Relaxed structures from a DFT study of these cases:
- Sn on In's site near the interface of amorphous HfO2 on amorphous In2O3
- Sn on In's site with added H near the interface of amorphous HfO2 on amorphous In2O3

They can include metastable forms and reference structures, such as a clean host or a free molecule. Learned potentials proposed many of the starting structures, and made any amorphous part.

A periodic cell (Hf40In51O158Sn, charge +3), relaxed in HSE06:
250
Lattice="11 0 0 0 11 0 0 0 26.2338" pbc="T T T"
O 10.906 9.527 0.049
Hf 5.361 5.51 0.122
O 9.522 7.235 0.341
Hf 7.749 8.215 0.302
O 5.807 9.501 0.316
O 1.118 0.881 0.547
O 10.969 4.563 0.513
In 9.813 0.234 0.639
O 3.767 6.532 0.614
O 7.738 0.899 0.776
In 1.707 5.759 0.801
O 2.748 3.721 0.964
O 2.787 9.79 1.122
In 0.817 2.857 1.315
In 5.768 0.387 1.441
In 4.259 8.381 1.401
O 3.851 1.355 1.631
O 8.692 9.442 1.786
O 9.959 1.96 1.897
O 5.642 4.738 1.937
In 8.008 2.848 1.985
O 6.654 7.521 1.955
In 10.669 8.46 1.979
O 1.44 7.436 2.129
In 2.178 0.224 2.481
In 4.303 3.185 2.601
O 6.172 2.111 2.706
O 8.46 4.738 2.786
O 1.195 4.957 2.973
O 1.432 2.059 3.25
O 0.241 10.318 3.167
In 6.789 5.867 3.274
O 5.69 10.273 3.329
O 4.118 7.677 3.385
In 7.399 9.057 3.41
In 10.238 5.328 3.596
In 2.282 6.678 3.847
O 10.028 7.441 3.762
In 10.397 1.48 3.906
O 8.364 2.047 4.172
O 3.707 4.378 4.21
O 2.721 10.67 4.54
In 6.493 0.968 4.594
In 1.757 3.649 4.656
O 7.207 7.403 4.692
O 10.609 3.491 4.794
O 4.54 1.853 4.909
In 4.208 9.111 4.872
O 7.886 10.354 5.04
In 0.85 9.777 5.135
O 6.641 4.798 5.191
O 2.228 8.193 5.409
O 1.526 5.632 5.627
O 10.731 0.604 5.749
In 8.479 3.504 5.675
O 9.326 5.514 5.685
In 9.14 7.567 5.683
In 5.012 3.639 5.774
In 3.309 0.81 6.274
O 6.804 2.277 6.393
O 5.051 10.444 6.361
O 2.063 2.632 6.51
O 4.686 7.634 6.51
O 10.405 9.002 6.5
In 6.367 6.356 6.578
In 9.015 10.62 6.722
In 10.922 4.996 6.987
In 2.722 6.813 7.044
O 7.629 8.007 7.263
O 4.641 4.879 7.415
In 0.425 1.668 7.541
O 9.758 3.228 7.489
O 1.902 10.9 7.633
In 5.793 9.115 7.813
In 6.129 1.317 8.114
O 4.098 1.711 8.13
O 1.766 5.082 8.166
O 10.28 6.57 8.203
O 7.479 10.744 8.313
O 10.202 0.194 8.379
O 7.516 5.396 8.363
In 3.039 3.518 8.489
O 1.808 7.753 8.622
In 0.544 9.384 8.599
In 8.516 7.249 9.028
O 5.635 7.462 9.143
O 4.853 10.383 9.336
O 1.491 2.236 9.358
O 6.616 2.837 9.402
In 8.636 3.704 9.4
In 5.785 5.217 9.457
In 2.855 0.481 9.645
In 0.809 6.112 9.711
O 9.7 8.977 9.725
In 8.88 10.995 10.012
O 10.404 4.532 10.089
O 4.183 4.146 10.177
O 1.512 10.101 10.397
O 9.371 1.96 10.602
O 5.415 9.982 10.601
O 7.8 7.457 11.002
In 0.36 2.925 11.064
Sn 5.341 7.993 11.065
In 5.387 2.576 11.177
O 3.647 1.47 11.302
O 7.622 4.301 11.315
O 3.413 7.411 11.253
O 0.396 7.208 11.403
O 1.67 4.791 11.498
O 5.623 6.032 11.507
In 9.59 8.321 11.807
In 1.871 8.692 11.843
O 6.78 1.31 11.994
In 3.616 5.386 11.975
O 8.681 10.277 12.025
In 8.345 2.7 12.428
In 7.548 5.968 12.568
O 0.917 1.66 12.723
In 0.135 5.567 12.84
O 10.217 3.724 12.887
O 5.761 8.707 12.915
O 4.542 3.601 12.961
In 6.757 10.524 13.001
In 2.905 2.25 13.126
O 0.13 9.092 13.203
O 9.392 6.799 13.292
O 3.07 9.087 13.489
In 10.048 10.761 13.675
O 9.218 1.58 13.987
O 3.915 6.027 14.057
O 7.127 3.277 14.169
O 1.643 3.866 14.174
O 6.657 5.873 14.43
Hf 0.106 2.618 14.536
O 3.634 0.95 14.563
O 0.725 6.346 14.691
Hf 4.408 8.058 14.662
O 8.856 9.265 14.669
Hf 5.424 4.217 14.792
In 2.162 10.413 14.765
O 6.841 0.275 14.994
O 0.442 0.519 15.121
Hf 10.401 7.909 15.185
Hf 2.404 5.433 15.465
O 6.166 8.335 15.509
Hf 7.929 2.123 15.652
O 9.633 3.525 15.671
O 1.136 8.816 15.699
O 3.604 3.801 15.853
O 3.799 9.701 16.045
Hf 4.886 0.585 16.191
O 9.136 6.413 16.175
O 3.314 7.158 16.221
O 5.89 2.518 16.273
Hf 7.094 6.767 16.341
O 9.132 0.672 16.546
O 0.916 2.436 16.545
Hf 8.039 9.927 16.453
O 5.715 5.269 16.628
O 9.885 8.995 16.954
Hf 9.342 4.676 17.288
O 1.796 5.022 17.339
Hf 2.298 8.531 17.343
Hf 0.095 0.804 17.396
O 6.273 10.717 17.41
O 8.014 3.152 17.505
O 3.595 1.095 17.591
Hf 2.573 3.082 17.622
O 7.443 8.311 17.629
O 1.385 10.336 17.925
Hf 6.242 3.95 18.011
O 0.754 7.423 18.108
O 7.617 5.58 18.22
O 4.404 3.376 18.521
O 10.622 4.432 18.738
O 8.518 10.203 18.821
O 1.479 1.646 18.919
O 10.05 1.534 19.005
Hf 10.115 8.575 18.96
Hf 6.559 9.631 19.088
O 3.177 9 19.182
Hf 1.245 5.783 19.336
Hf 2.902 0.103 19.393
O 5.808 7.839 19.527
O 2.131 3.849 19.594
O 3.17 6.231 19.612
O 9 7.232 19.87
O 4.964 10.722 19.859
Hf 0.223 2.908 20.113
O 6.108 4.461 20.067
Hf 7.116 6.386 20.251
O 10.539 9.945 20.348
Hf 8.941 0.528 20.415
Hf 4.087 3.62 20.488
O 7.213 1.76 20.583
O 0.433 7.471 20.592
Hf 4.016 7.628 20.588
O 3.647 1.655 20.78
O 7.179 10.204 21.042
O 0.299 4.908 21.134
O 1.968 10.679 21.228
O 9.598 2.432 21.319
O 8.434 5.111 21.28
Hf 5.632 0.731 21.504
O 5.46 6.606 21.637
Hf 7.459 3.449 21.82
Hf 0.858 9.072 21.816
O 3.196 4.669 21.926
Hf 9.876 6.529 21.854
O 1.086 2.442 21.974
O 7.812 7.541 22.023
O 5.379 2.832 22.101
O 2.747 7.987 22.117
O 9.291 0.101 22.38
O 10 8.502 22.683
O 4.281 10.889 22.723
Hf 2.507 1.051 22.796
Hf 8.026 9.539 22.904
Hf 1.311 4.432 22.976
O 6.503 4.733 23.227
O 0.573 6.419 23.192
Hf 10.242 1.738 23.266
O 6.779 0.264 23.519
O 8.226 2.693 23.471
Hf 4.441 4.364 23.538
Hf 6.585 6.742 23.478
O 6.173 8.772 23.683
O 0.844 0.532 23.785
O 3.02 2.792 23.79
O 1.149 8.965 23.903
O 10.776 3.613 24.012
O 9.125 6.262 23.963
Hf 2.617 7.272 24.106
O 4.672 6.335 24.218
O 2.543 5.207 24.378
Hf 5.047 10.282 24.546
Hf 10.446 7.854 24.742
O 3.176 0.433 24.844
O 8.58 9.029 24.84
O 9.383 1.076 25.02
O 3.514 8.9 24.976
Hf 7.46 1.734 25.086
In 9.454 4.684 25.327
O 4.979 3.808 25.438
O 5.519 1.092 25.604
O 6.866 6.607 25.608
O 1.218 7.216 25.62
Hf 1.783 10.152 25.552
In 3.573 2.226 25.857
O 7.932 3.509 26.131

A periodic cell (Hf40In51O158Sn, charge +2, net moment 1 μB), relaxed in HSE06:
250
Lattice="11 0 0 0 11 0 0 0 26.2338" pbc="T T T"
O 10.912 9.505 0.046
Hf 5.374 5.488 0.17
O 9.53 7.209 0.333
Hf 7.752 8.187 0.295
O 5.811 9.489 0.303
O 10.966 4.547 0.483
In 9.824 0.214 0.65
O 1.109 0.873 0.553
O 3.779 6.527 0.601
O 7.748 0.863 0.762
In 1.712 5.732 0.796
O 2.73 3.714 0.988
O 2.788 9.767 1.121
In 5.762 0.379 1.433
In 0.802 2.866 1.354
In 4.276 8.368 1.417
O 3.838 1.349 1.645
O 8.692 9.407 1.761
O 9.95 1.942 1.909
O 6.635 7.474 1.919
In 8.005 2.827 2.008
O 5.592 4.695 1.98
In 10.692 8.418 1.971
O 1.46 7.373 2.162
In 2.156 0.216 2.467
O 6.183 2.066 2.684
In 4.295 3.128 2.745
O 8.422 4.734 2.792
O 1.126 4.897 2.954
O 0.243 10.263 3.128
O 1.403 2.035 3.274
In 6.739 5.844 3.291
O 5.661 10.243 3.294
O 4.159 7.669 3.393
In 7.396 9.056 3.379
In 10.201 5.333 3.608
In 2.368 6.571 3.849
O 9.985 7.444 3.753
In 10.362 1.484 3.935
O 8.334 2.04 4.174
O 3.619 4.516 4.254
O 2.684 10.677 4.536
In 6.428 0.957 4.623
O 4.446 2.009 4.724
In 1.694 3.656 4.662
O 7.181 7.411 4.658
O 10.543 3.491 4.797
In 4.205 9.175 4.835
O 7.908 10.347 4.97
In 0.834 9.698 5.082
O 6.545 4.832 5.224
O 2.244 8.151 5.365
O 1.449 5.636 5.641
O 10.726 0.542 5.734
In 8.406 3.514 5.675
O 9.273 5.509 5.683
In 9.111 7.557 5.686
In 4.927 3.668 5.917
In 3.272 0.913 6.192
O 5.116 10.673 6.21
O 6.761 2.304 6.347
O 1.887 2.614 6.479
In 6.263 6.513 6.483
O 4.688 7.92 6.524
O 10.415 8.966 6.495
In 9.012 10.588 6.681
In 10.877 4.966 6.976
In 2.75 6.804 7.035
O 7.611 8.022 7.238
O 4.572 5.3 7.329
O 9.713 3.212 7.506
In 0.371 1.629 7.552
O 4.249 2.321 7.581
O 1.982 10.973 7.681
In 5.751 9.303 7.849
In 6.046 1.325 8.075
O 1.715 5.061 8.177
O 10.224 6.523 8.222
O 7.498 10.772 8.181
O 10.201 0.133 8.393
O 7.479 5.399 8.445
In 2.909 3.502 8.614
O 1.773 7.738 8.593
In 0.521 9.377 8.606
In 8.456 7.254 9.015
O 5.622 7.594 9.14
O 4.814 10.794 9.059
In 5.643 5.412 9.339
O 1.478 2.166 9.4
O 6.639 2.763 9.391
In 8.575 3.705 9.418
In 2.863 0.393 9.692
In 0.747 6.101 9.697
O 9.66 8.941 9.733
In 8.752 10.939 9.985
O 4.189 4.207 10.131
O 10.374 4.495 10.139
O 1.492 10.06 10.426
O 9.341 1.902 10.608
O 6.32 9.905 10.651
O 7.781 7.442 11.043
In 0.311 2.865 11.078
Sn 5.508 8.055 11.097
O 3.686 1.552 11.235
In 5.462 2.678 11.156
O 3.526 7.523 11.242
O 7.572 4.222 11.375
O 0.412 7.199 11.405
O 1.706 4.806 11.49
O 5.642 6.054 11.471
In 9.591 8.305 11.815
In 1.888 8.656 11.866
In 3.642 5.462 11.96
O 6.73 1.384 12.117
O 8.717 10.278 12.053
In 8.367 2.655 12.454
In 7.554 5.912 12.575
O 0.96 1.644 12.732
In 0.157 5.538 12.834
O 10.238 3.692 12.901
In 6.741 10.527 12.938
O 4.562 3.65 12.955
O 5.72 8.708 13.003
In 2.945 2.273 13.09
O 0.122 9.047 13.236
O 9.401 6.749 13.272
O 3.059 9.093 13.512
In 10.039 10.727 13.698
O 9.244 1.564 14.016
O 3.894 6.059 14.05
O 7.171 3.315 14.223
O 1.659 3.861 14.179
O 6.633 5.897 14.43
Hf 0.136 2.596 14.547
O 3.651 0.964 14.55
O 0.733 6.333 14.69
Hf 4.423 8.065 14.672
O 8.854 9.22 14.684
Hf 5.441 4.214 14.798
In 2.176 10.428 14.778
O 6.857 0.263 14.997
O 0.442 0.497 15.13
Hf 10.424 7.899 15.19
Hf 2.414 5.43 15.466
O 6.166 8.334 15.573
Hf 7.94 2.104 15.664
O 9.671 3.502 15.695
O 1.155 8.807 15.707
O 3.622 3.805 15.859
O 3.804 9.704 16.05
Hf 4.904 0.577 16.183
O 9.147 6.399 16.179
O 3.327 7.144 16.246
O 5.899 2.502 16.287
Hf 7.106 6.759 16.354
O 0.948 2.405 16.547
Hf 8.04 9.909 16.452
O 9.14 0.65 16.559
O 5.733 5.256 16.637
O 9.909 9.004 16.958
Hf 9.356 4.663 17.292
O 1.797 5.007 17.339
Hf 2.306 8.517 17.349
Hf 0.104 0.785 17.404
O 6.276 10.698 17.417
O 8.028 3.138 17.514
O 3.613 1.088 17.593
Hf 2.589 3.073 17.626
O 7.492 8.294 17.654
O 1.403 10.33 17.93
Hf 6.255 3.935 18.018
O 0.756 7.412 18.111
O 7.627 5.566 18.23
O 4.415 3.369 18.53
O 10.631 4.418 18.745
O 8.524 10.2 18.832
O 1.492 1.637 18.927
O 10.063 1.522 19.012
Hf 10.11 8.563 18.958
Hf 6.57 9.619 19.094
O 3.186 8.992 19.187
Hf 1.251 5.773 19.34
Hf 2.915 0.096 19.395
O 5.815 7.825 19.519
O 2.143 3.84 19.598
O 3.174 6.224 19.61
O 9.01 7.214 19.882
O 4.974 10.707 19.869
Hf 0.236 2.895 20.12
O 6.118 4.445 20.076
Hf 7.123 6.373 20.256
O 10.548 9.93 20.346
Hf 8.951 0.518 20.422
Hf 4.097 3.609 20.499
O 7.221 1.749 20.592
O 0.444 7.456 20.595
Hf 4.023 7.619 20.586
O 3.659 1.644 20.784
O 7.187 10.192 21.048
O 0.308 4.895 21.139
O 1.976 10.671 21.232
O 9.609 2.417 21.324
O 8.44 5.096 21.286
Hf 5.641 0.718 21.515
O 5.467 6.596 21.628
Hf 7.463 3.437 21.831
Hf 0.868 9.06 21.815
O 3.206 4.659 21.934
Hf 9.884 6.514 21.859
O 1.1 2.43 21.977
O 7.814 7.527 22.028
O 5.385 2.816 22.112
O 2.756 7.977 22.116
O 9.3 0.085 22.384
O 10.008 8.487 22.679
O 4.284 10.882 22.731
Hf 2.517 1.044 22.808
Hf 8.032 9.522 22.907
Hf 1.319 4.418 22.984
O 6.502 4.723 23.228
O 0.586 6.409 23.196
Hf 10.249 1.724 23.274
O 6.785 0.252 23.522
O 8.233 2.682 23.479
Hf 6.576 6.732 23.481
Hf 4.442 4.355 23.557
O 6.175 8.763 23.682
O 0.852 0.52 23.789
O 3.018 2.786 23.802
O 1.153 8.955 23.901
O 10.775 3.603 24.001
O 9.138 6.244 23.956
Hf 2.625 7.261 24.109
O 4.664 6.335 24.198
O 2.544 5.195 24.39
Hf 5.051 10.275 24.556
Hf 10.457 7.837 24.742
O 8.586 9.003 24.834
O 3.181 0.434 24.86
O 9.397 1.063 25.024
O 3.516 8.899 24.964
Hf 7.468 1.716 25.099
In 9.444 4.666 25.324
O 4.972 3.809 25.457
O 5.521 1.091 25.605
O 6.868 6.573 25.598
O 1.23 7.21 25.627
Hf 1.789 10.141 25.555
In 3.565 2.231 25.895
O 7.924 3.493 26.141

A periodic cell (Hf40In51O158Sn, charge +1), relaxed in HSE06:
250
Lattice="11 0 0 0 11 0 0 0 26.2338" pbc="T T T"
O 10.867 9.507 0.035
O 9.517 7.175 0.303
Hf 7.716 8.124 0.251
O 5.779 9.454 0.311
O 10.992 4.553 0.413
Hf 5.574 5.508 0.36
O 3.873 6.452 0.543
In 9.829 0.247 0.627
O 1.05 0.861 0.575
In 1.787 5.687 0.581
O 7.737 0.858 0.741
O 2.719 3.677 1.001
O 2.724 9.715 1.105
In 5.737 0.346 1.41
In 0.767 2.907 1.418
In 4.205 8.316 1.366
O 3.794 1.287 1.616
O 6.551 7.105 1.642
O 8.644 9.34 1.71
O 9.915 1.969 1.908
In 10.724 8.341 1.914
In 7.954 2.841 2.041
O 5.588 4.614 2.132
O 1.497 7.237 2.08
In 2.118 0.172 2.456
O 6.127 2.027 2.638
In 4.213 3.081 2.703
O 1.012 4.76 2.907
O 8.294 4.665 3.095
O 0.227 10.174 3.102
O 1.369 1.965 3.297
O 5.677 10.227 3.28
In 6.588 5.914 3.441
O 4.205 7.607 3.355
In 7.501 9.21 3.385
In 10.179 5.351 3.635
O 10.031 7.449 3.75
In 2.373 6.469 3.784
In 10.315 1.443 3.932
O 8.278 1.968 4.098
O 3.5 4.53 4.172
O 7.186 7.569 4.501
O 2.701 10.581 4.515
In 6.368 0.967 4.571
O 4.384 2.033 4.655
In 1.587 3.627 4.656
O 10.444 3.43 4.79
In 4.244 9.078 4.854
O 7.896 10.414 5.02
In 0.823 9.608 5.057
O 2.258 8.056 5.303
O 6.423 5.016 5.409
In 8.322 3.592 5.467
O 1.283 5.603 5.569
O 10.731 0.479 5.706
O 9.238 5.506 5.693
In 8.966 7.534 5.657
In 4.801 3.744 5.806
In 3.242 0.901 6.125
O 6.734 2.404 6.211
O 5.134 10.725 6.18
O 1.868 2.565 6.417
O 10.377 8.898 6.477
O 4.67 7.95 6.64
In 9.032 10.568 6.692
In 10.774 4.96 7.014
In 2.626 6.729 6.985
In 6.039 6.347 7.1
O 4.195 5.24 7.218
O 7.578 7.875 7.217
In 0.374 1.615 7.518
O 4.25 2.384 7.465
O 9.687 3.127 7.459
O 1.933 10.921 7.584
In 6.044 1.383 7.845
In 5.756 9.351 7.869
O 1.573 5.017 8.142
O 7.471 10.779 8.175
O 10.088 6.446 8.339
O 10.21 0.104 8.39
In 2.987 3.627 8.542
O 7.28 5.193 8.612
O 1.704 7.677 8.566
In 0.419 9.264 8.572
O 4.757 10.978 8.962
In 8.291 7.175 9.091
O 5.928 7.711 9.185
In 8.736 3.535 9.341
O 1.536 2.183 9.356
In 2.695 0.361 9.554
O 6.65 2.402 9.573
In 0.718 6.062 9.727
O 9.589 8.873 9.698
O 10.463 4.382 10.046
In 8.79 10.867 9.991
O 4.053 4.246 10.175
In 6.039 4.468 10.151
O 1.421 9.973 10.38
O 9.352 1.845 10.614
In 5.615 0.799 10.788
O 6.432 9.869 10.983
In 0.398 2.9 11.11
O 7.866 7.357 11.185
Sn 5.685 7.967 11.177
O 3.66 1.117 11.263
O 7.8 4.279 11.311
O 3.664 7.516 11.255
O 0.491 7.203 11.44
O 1.688 4.826 11.528
O 5.736 5.959 11.678
In 9.698 8.284 11.805
In 2.006 8.643 11.842
In 3.659 5.441 11.971
O 8.951 10.273 12.038
O 6.771 1.166 12.403
In 8.289 2.596 12.414
In 7.677 5.869 12.744
O 1.105 1.758 12.755
O 10.216 3.705 12.862
In 3.147 2.178 12.963
In 0.241 5.526 12.963
O 4.441 3.729 13.097
O 5.828 8.514 13.163
In 7.064 10.225 13.169
O 0.168 9.051 13.3
O 9.498 6.788 13.361
O 3.114 9.107 13.523
In 10.146 10.794 13.689
O 9.262 1.607 14.002
O 3.95 6.112 14.145
O 7.169 3.419 14.156
O 1.506 4.091 14.272
Hf 0.153 2.673 14.542
O 3.678 0.997 14.57
O 6.729 5.95 14.571
O 8.746 9.362 14.623
Hf 4.465 8.105 14.743
Hf 5.397 4.295 14.813
O 0.779 6.502 14.757
In 2.221 10.463 14.781
O 6.869 0.325 15.108
O 0.495 0.57 15.114
Hf 10.451 7.992 15.153
Hf 2.42 5.519 15.529
Hf 7.936 2.203 15.616
O 9.668 3.596 15.658
O 1.176 8.897 15.719
O 6.18 8.41 15.772
O 3.581 3.867 15.915
O 3.831 9.774 16.063
Hf 4.909 0.63 16.199
O 9.187 6.502 16.24
O 5.891 2.598 16.258
O 3.323 7.227 16.324
Hf 7.126 6.817 16.448
Hf 8.036 10.047 16.49
O 9.138 0.782 16.554
O 0.922 2.468 16.566
O 5.686 5.344 16.699
O 9.966 9.249 16.867
Hf 9.376 4.719 17.277
Hf 0.095 0.834 17.401
O 1.751 5.078 17.379
Hf 2.245 8.57 17.381
O 8.019 3.22 17.473
O 6.239 10.72 17.468
O 3.635 1.169 17.619
Hf 2.568 3.149 17.65
O 7.754 8.36 17.754
O 1.453 10.437 17.906
Hf 6.232 3.986 18.013
O 0.653 7.501 18.115
O 7.63 5.608 18.243
O 4.396 3.433 18.564
O 10.606 4.46 18.768
Hf 9.911 8.616 18.829
O 8.478 10.361 18.801
O 1.488 1.711 18.938
O 10.069 1.573 19.029
Hf 6.557 9.677 19.129
O 3.162 9.079 19.182
Hf 2.907 0.174 19.387
Hf 1.197 5.842 19.361
O 5.813 7.854 19.394
O 2.128 3.915 19.639
O 3.118 6.317 19.573
O 9.011 7.216 19.909
O 4.959 10.729 19.919
Hf 0.229 2.946 20.136
O 6.118 4.469 20.087
Hf 7.119 6.404 20.232
O 10.479 9.909 20.258
Hf 8.946 0.583 20.428
Hf 4.085 3.662 20.535
Hf 4.002 7.704 20.515
O 7.208 1.793 20.614
O 0.455 7.437 20.626
O 3.654 1.699 20.796
O 7.193 10.233 21.055
O 0.271 4.911 21.173
O 1.912 10.753 21.216
O 9.596 2.455 21.343
O 8.416 5.129 21.288
Hf 5.633 0.768 21.548
O 5.451 6.67 21.507
Hf 0.825 9.098 21.741
Hf 7.428 3.492 21.846
Hf 9.885 6.529 21.847
O 1.095 2.473 21.991
O 3.194 4.712 21.984
O 7.786 7.567 22.028
O 2.75 8.086 22.043
O 5.368 2.844 22.148
O 9.321 0.106 22.38
O 9.994 8.508 22.651
O 4.255 10.933 22.743
Hf 2.483 1.078 22.817
Hf 8.038 9.548 22.899
Hf 1.317 4.447 23.007
O 6.433 4.797 23.189
O 0.672 6.464 23.166
Hf 10.235 1.77 23.28
Hf 6.427 6.82 23.387
O 6.778 0.319 23.521
O 8.21 2.772 23.516
Hf 4.418 4.405 23.636
O 6.139 8.85 23.636
O 0.829 0.591 23.825
O 3.004 2.822 23.826
O 1.121 9.029 23.84
O 9.268 6.247 23.93
O 10.766 3.633 23.997
O 4.519 6.449 23.964
Hf 2.583 7.312 24.01
O 2.487 5.222 24.499
Hf 5.01 10.307 24.551
Hf 10.453 7.861 24.706
O 8.562 8.989 24.811
O 3.148 0.456 24.878
O 3.484 8.932 24.926
O 9.365 1.107 25.016
Hf 7.443 1.754 25.105
In 9.428 4.691 25.314
O 6.86 6.576 25.411
O 4.991 3.898 25.524
Hf 1.75 10.143 25.536
O 5.498 1.116 25.604
O 1.244 7.324 25.606
In 3.569 2.254 25.892
O 7.879 3.568 26.199

A periodic cell (Hf40In51O158Sn, net moment 1 μB), relaxed in HSE06:
250
Lattice="11 0 0 0 11 0 0 0 26.2338" pbc="T T T"
O 10.869 9.5 0.027
Hf 7.712 8.128 0.248
Hf 5.535 5.532 0.347
O 9.509 7.166 0.289
O 5.789 9.467 0.277
O 10.996 4.55 0.401
O 3.841 6.484 0.537
In 9.835 0.246 0.623
O 1.055 0.855 0.563
In 1.77 5.702 0.633
O 7.742 0.843 0.724
O 2.718 3.684 0.99
O 2.747 9.715 1.099
In 5.744 0.356 1.396
In 0.769 2.905 1.411
In 4.247 8.329 1.403
O 3.796 1.293 1.603
O 6.49 7.151 1.63
O 8.644 9.328 1.703
O 9.911 1.971 1.894
In 10.714 8.354 1.928
In 7.96 2.872 2.033
O 5.575 4.635 2.111
O 1.487 7.264 2.099
In 2.124 0.172 2.455
O 6.134 2.044 2.609
In 4.216 3.089 2.696
O 1.019 4.777 2.889
O 8.309 4.742 2.961
O 0.217 10.192 3.089
O 5.673 10.231 3.242
O 1.367 1.971 3.281
In 6.595 5.918 3.427
O 4.201 7.606 3.377
In 7.496 9.223 3.386
In 10.169 5.353 3.619
In 2.365 6.486 3.804
O 10.034 7.456 3.753
In 10.302 1.453 3.923
O 8.272 2.032 4.091
O 3.504 4.527 4.166
O 7.182 7.574 4.492
O 2.695 10.588 4.5
In 6.371 0.986 4.556
O 4.398 2.026 4.641
In 1.591 3.632 4.645
O 10.45 3.444 4.767
In 4.232 9.077 4.873
O 7.905 10.46 4.988
In 0.814 9.624 5.057
O 2.249 8.073 5.319
O 6.439 5.001 5.39
In 8.344 3.575 5.547
O 1.3 5.607 5.569
O 10.719 0.494 5.699
O 9.238 5.507 5.677
In 8.966 7.538 5.654
In 4.806 3.738 5.802
In 3.248 0.897 6.12
O 6.734 2.39 6.224
O 5.124 10.696 6.167
O 1.875 2.566 6.403
O 10.369 8.909 6.479
O 4.657 7.925 6.656
In 9.02 10.574 6.691
In 10.787 4.984 7.003
In 2.646 6.739 6.999
In 6.048 6.332 7.086
O 4.204 5.221 7.224
O 7.568 7.879 7.21
O 9.684 3.149 7.449
In 0.381 1.621 7.51
O 4.251 2.371 7.463
O 1.929 10.92 7.581
In 6.048 1.381 7.864
In 5.75 9.342 7.873
O 1.577 5.021 8.148
O 7.47 10.773 8.188
O 10.083 6.452 8.337
O 10.214 0.117 8.388
In 2.997 3.629 8.537
O 7.29 5.194 8.614
O 1.708 7.68 8.58
In 0.423 9.274 8.561
O 4.755 10.973 8.971
In 8.283 7.191 9.091
O 5.942 7.711 9.203
In 8.744 3.555 9.345
O 1.538 2.188 9.358
In 2.696 0.364 9.552
O 6.649 2.406 9.593
In 0.714 6.073 9.725
O 9.594 8.878 9.702
In 8.805 10.884 9.986
O 10.464 4.399 10.07
In 6.044 4.472 10.15
O 4.055 4.244 10.183
O 1.417 9.981 10.387
O 9.366 1.861 10.626
In 5.612 0.808 10.797
O 6.395 9.868 11.028
In 0.402 2.898 11.11
O 7.866 7.365 11.199
Sn 5.68 7.962 11.19
O 3.654 1.112 11.277
O 7.803 4.289 11.327
O 3.662 7.505 11.266
O 1.691 4.813 11.548
O 0.496 7.199 11.453
O 5.736 5.954 11.693
In 9.702 8.288 11.802
In 2.011 8.646 11.833
In 3.66 5.431 11.97
O 8.947 10.277 12.039
O 6.769 1.171 12.418
In 8.287 2.598 12.415
In 7.681 5.878 12.749
O 1.096 1.751 12.769
O 10.217 3.707 12.879
In 3.141 2.175 12.968
In 0.24 5.526 12.962
O 4.438 3.724 13.113
O 5.831 8.492 13.19
In 7.055 10.221 13.164
O 0.167 9.055 13.311
O 9.502 6.797 13.373
O 3.113 9.098 13.529
In 10.14 10.797 13.686
O 9.257 1.608 14.011
O 7.165 3.418 14.169
O 3.957 6.103 14.161
O 1.508 4.084 14.287
Hf 0.152 2.671 14.544
O 3.67 0.993 14.58
O 6.738 5.947 14.583
O 8.741 9.361 14.629
Hf 4.465 8.098 14.749
Hf 5.396 4.295 14.817
O 0.779 6.497 14.763
In 2.215 10.456 14.777
O 6.863 0.322 15.117
O 0.488 0.562 15.125
Hf 10.451 7.99 15.149
Hf 2.42 5.514 15.533
Hf 7.932 2.2 15.619
O 9.667 3.593 15.668
O 1.178 8.89 15.724
O 6.172 8.405 15.796
O 3.582 3.863 15.926
O 3.826 9.77 16.069
Hf 4.906 0.624 16.2
O 9.19 6.502 16.249
O 5.888 2.592 16.268
O 3.322 7.22 16.336
Hf 7.125 6.812 16.454
Hf 8.035 10.045 16.491
O 9.134 0.779 16.559
O 0.922 2.462 16.572
O 5.683 5.342 16.708
O 9.97 9.255 16.868
Hf 9.376 4.717 17.28
Hf 0.095 0.823 17.397
O 1.749 5.073 17.383
Hf 2.245 8.565 17.384
O 8.018 3.216 17.479
O 6.235 10.713 17.473
O 3.636 1.163 17.625
Hf 2.568 3.142 17.651
O 7.764 8.356 17.76
O 1.455 10.431 17.911
Hf 6.23 3.981 18.015
O 0.652 7.497 18.12
O 7.63 5.604 18.247
O 4.396 3.425 18.567
O 10.606 4.455 18.77
Hf 9.908 8.611 18.825
O 8.476 10.36 18.8
O 1.489 1.702 18.942
O 10.071 1.566 19.026
Hf 6.557 9.669 19.129
O 3.163 9.071 19.187
Hf 2.908 0.166 19.389
Hf 1.198 5.837 19.363
O 5.814 7.846 19.394
O 2.13 3.909 19.638
O 3.119 6.313 19.573
O 9.017 7.206 19.907
O 4.96 10.719 19.923
Hf 0.232 2.94 20.133
O 6.117 4.464 20.088
Hf 7.121 6.398 20.234
O 10.479 9.9 20.256
Hf 8.948 0.578 20.424
Hf 4.087 3.65 20.536
Hf 4.004 7.696 20.521
O 7.208 1.785 20.606
O 0.462 7.43 20.632
O 3.651 1.689 20.797
O 7.196 10.225 21.05
O 0.275 4.907 21.17
O 1.911 10.744 21.215
O 9.598 2.45 21.334
O 8.42 5.122 21.284
O 5.454 6.667 21.512
Hf 5.638 0.757 21.552
Hf 0.828 9.09 21.746
Hf 7.43 3.483 21.839
Hf 9.887 6.523 21.847
O 1.097 2.468 21.987
O 3.198 4.708 21.975
O 7.789 7.562 22.02
O 2.751 8.072 22.049
O 5.371 2.833 22.144
O 9.322 0.101 22.373
O 9.995 8.504 22.65
O 4.254 10.924 22.736
Hf 2.486 1.07 22.816
Hf 8.039 9.543 22.895
Hf 1.319 4.442 23.006
O 6.436 4.789 23.179
O 0.664 6.455 23.171
Hf 10.236 1.766 23.276
Hf 6.444 6.81 23.393
O 6.777 0.306 23.506
O 8.21 2.751 23.498
Hf 4.419 4.403 23.632
O 6.14 8.84 23.625
O 0.829 0.583 23.814
O 3.005 2.817 23.818
O 1.123 9.019 23.843
O 9.252 6.247 23.92
O 10.759 3.633 23.988
O 4.536 6.443 23.982
Hf 2.587 7.303 24.023
O 2.498 5.217 24.478
Hf 5.013 10.299 24.55
Hf 10.453 7.858 24.709
O 8.557 8.986 24.806
O 3.149 0.453 24.871
O 3.486 8.931 24.911
O 9.373 1.097 25.005
Hf 7.45 1.75 25.103
In 9.428 4.704 25.318
O 6.868 6.563 25.415
O 4.987 3.905 25.52
Hf 1.76 10.135 25.543
O 5.5 1.123 25.585
O 1.24 7.308 25.607
In 3.569 2.255 25.888
O 7.892 3.548 26.171
